Relaxed structures: P4/nmm LaOCl(001) on P-43m Cu3TaSe4(100)

4 cells of LaOCl(001) on 2 of Cu3TaSe4(100), with [010] along [011]; the film is strained by −3.1% and −3.1% in the plane and +3.8% along its normal. The learned potential PET-MAD placed the film on the substrate, for up to three pairs of terminations. DFT then relaxed up to 6 Å on each side of the interface, with the rest of the substrate held and the rest of the film rigid, and the same atoms of each slab alone.

The interface (24 Cl, 24 Cu, 24 La, 24 O, 32 Se and 8 Ta atoms), relaxed in r2SCAN+rVV10:
136
Lattice="5.6194 5.6194 0 -5.6194 5.6194 0 0 0 56" pbc="T T F"
Cu 2.8 2.812 6.521
Se -1.388 4.231 7.614
Se 4.24 4.24 7.649
Se 1.387 7.006 7.61
Se 1.371 1.375 7.651
Ta 2.807 8.429 8.947
Cu -0.005 2.867 9.048
Cu -2.756 5.614 9.044
Cu 2.743 5.622 9.045
Cu 0 8.363 9.045
Ta 2.806 2.809 9.097
Se 4.202 7.028 10.407
Se 1.407 9.823 10.409
Se 1.39 4.224 10.486
Se -1.399 7.009 10.483
Cu -2.81 2.81 11.844
Cu 2.81 2.81 11.844
Se 1.397 1.397 13.242
Se -1.397 4.222 13.242
Se 4.222 4.222 13.242
Se 1.397 7.017 13.242
Ta -2.81 2.81 14.654
Cu 0 2.81 14.654
Ta 2.81 2.81 14.654
Cu -2.81 5.619 14.654
Cu 2.81 5.619 14.654
Cu 0 8.429 14.654
Se -1.397 1.397 16.066
Se -4.222 4.222 16.066
Se 1.397 4.222 16.066
Se -1.397 7.017 16.066
Cu -2.81 2.81 17.464
Cu 2.81 2.81 17.464
Se 1.397 1.397 18.861
Se -1.397 4.222 18.861
Se 4.222 4.222 18.861
Se 1.397 7.017 18.861
Ta -2.81 2.81 20.273
Cu 0 2.81 20.273
Ta 2.81 2.81 20.273
Cu -2.81 5.619 20.273
Cu 2.81 5.619 20.273
Cu 0 8.429 20.273
Se -1.397 1.397 21.686
Se -4.222 4.222 21.686
Se 1.397 4.222 21.686
Se -1.397 7.017 21.686
Cu -2.807 2.812 23.048
Cu 2.813 2.813 23.106
Se -1.381 4.237 24.417
Se 1.389 7.007 24.419
Se 4.212 4.211 24.511
Se -4.203 7.034 24.512
Ta -2.805 2.813 25.794
Cu 0.014 2.878 25.873
Cu -2.738 5.632 25.872
Cu 2.749 5.614 25.873
Cu -0.004 8.368 25.873
Ta -2.805 8.432 25.967
Se -1.379 1.388 27.212
Se -4.23 4.24 27.211
Se 1.392 4.236 27.322
Se -1.382 7.011 27.322
Cu -2.799 2.82 28.46
Cl 1.381 1.382 29.811
Cl -1.436 4.184 29.802
Cl 4.254 4.255 29.81
Cl 1.452 7.072 29.802
La -1.374 1.391 31.219
La -4.23 4.247 31.219
La 1.435 4.201 31.161
La -1.42 7.056 31.161
O 0.008 5.628 32.394
O 0.008 0.009 32.513
O -2.802 2.819 32.464
O 0.022 2.823 32.463
O 2.818 2.819 32.456
O -2.797 5.642 32.463
O 2.813 5.615 32.464
O -0.006 8.434 32.463
La 1.42 1.422 33.744
La -1.39 4.231 33.706
La 4.215 4.216 33.745
La 1.406 7.027 33.706
Cl -1.397 1.414 35.103
Cl -4.207 4.224 35.103
Cl 1.413 4.224 35.103
Cl -1.397 7.033 35.103
Cl 1.412 1.416 36.968
Cl -1.397 4.226 36.968
Cl 4.222 4.226 36.968
Cl 1.412 7.035 36.968
La -1.399 1.416 38.34
La -4.209 4.226 38.34
La 1.41 4.226 38.34
La -1.399 7.035 38.34
O 0.005 0.011 39.611
O -2.804 2.821 39.611
O 0.005 2.821 39.608
O 2.815 2.821 39.611
O -2.805 5.631 39.608
O 0.006 5.63 39.611
O 2.815 5.631 39.608
O 0.005 8.44 39.608
La 1.411 1.417 40.879
La -1.399 4.227 40.879
La 4.221 4.227 40.879
La 1.411 7.037 40.879
Cl -1.397 1.414 42.252
Cl -4.207 4.224 42.252
Cl 1.413 4.224 42.252
Cl -1.397 7.033 42.252
Cl 1.412 1.416 44.117
Cl -1.397 4.226 44.117
Cl 4.222 4.226 44.117
Cl 1.412 7.035 44.117
La -1.396 1.418 45.503
La -4.205 4.228 45.503
La 1.414 4.228 45.503
La -1.396 7.038 45.503
O 0.012 0.013 46.769
O -2.798 2.822 46.769
O 0.01 2.822 46.768
O 2.822 2.822 46.769
O -2.8 5.632 46.768
O 0.012 5.632 46.769
O 2.82 5.632 46.768
O 0.01 8.442 46.768
La 1.415 1.419 48.038
La -1.395 4.229 48.038
La 4.225 4.229 48.038
La 1.415 7.038 48.038
Cl -1.393 1.417 49.495
Cl -4.203 4.227 49.495
Cl 1.416 4.227 49.495
Cl -1.393 7.036 49.495

The strained slab of P4/nmm LaOCl(001) alone (24 Cl, 24 La and 24 O atoms), relaxed in r2SCAN+rVV10:
72
Lattice="5.6194 5.6194 0 -5.6194 5.6194 0 0 0 33.6" pbc="T T F"
Cl 1.416 1.416 6.914
Cl -1.393 4.224 6.913
Cl 4.224 4.225 6.915
Cl 1.415 7.035 6.915
La -1.396 1.42 8.374
La -4.207 4.23 8.373
La 1.414 4.227 8.373
La -1.393 7.038 8.373
O 0.01 0.012 9.643
O -2.799 2.822 9.643
O 0.011 2.821 9.642
O 2.82 2.822 9.644
O -2.799 5.631 9.641
O 0.01 5.632 9.642
O 2.821 5.631 9.642
O 0.011 8.441 9.641
La 1.415 1.418 10.908
La -1.396 4.228 10.909
La 4.224 4.227 10.908
La 1.415 7.038 10.909
Cl -1.396 1.415 12.295
Cl -4.206 4.225 12.295
Cl 1.414 4.225 12.295
Cl -1.396 7.035 12.295
Cl 1.413 1.417 14.159
Cl -1.397 4.227 14.159
Cl 4.223 4.227 14.159
Cl 1.413 7.037 14.159
La -1.399 1.417 15.531
La -4.208 4.227 15.531
La 1.411 4.227 15.531
La -1.399 7.037 15.531
O 0.006 0.012 16.802
O -2.804 2.822 16.802
O 0.006 2.822 16.799
O 2.816 2.822 16.802
O -2.804 5.632 16.799
O 0.006 5.632 16.802
O 2.815 5.632 16.799
O 0.006 8.442 16.799
La 1.412 1.419 18.071
La -1.398 4.228 18.071
La 4.222 4.228 18.071
La 1.412 7.038 18.071
Cl -1.396 1.415 19.443
Cl -4.206 4.225 19.443
Cl 1.414 4.225 19.443
Cl -1.396 7.035 19.443
Cl 1.413 1.417 21.308
Cl -1.397 4.227 21.308
Cl 4.223 4.227 21.308
Cl 1.413 7.037 21.308
La -1.395 1.42 22.694
La -4.205 4.229 22.694
La 1.415 4.229 22.694
La -1.395 7.039 22.694
O 0.013 0.014 23.961
O -2.797 2.824 23.961
O 0.011 2.824 23.959
O 2.822 2.824 23.961
O -2.799 5.633 23.959
O 0.013 5.633 23.961
O 2.82 5.633 23.959
O 0.011 8.443 23.959
La 1.416 1.42 25.229
La -1.394 4.23 25.229
La 4.225 4.23 25.229
La 1.416 7.04 25.229
Cl -1.393 1.418 26.686
Cl -4.202 4.228 26.686
Cl 1.417 4.228 26.686
Cl -1.393 7.038 26.686
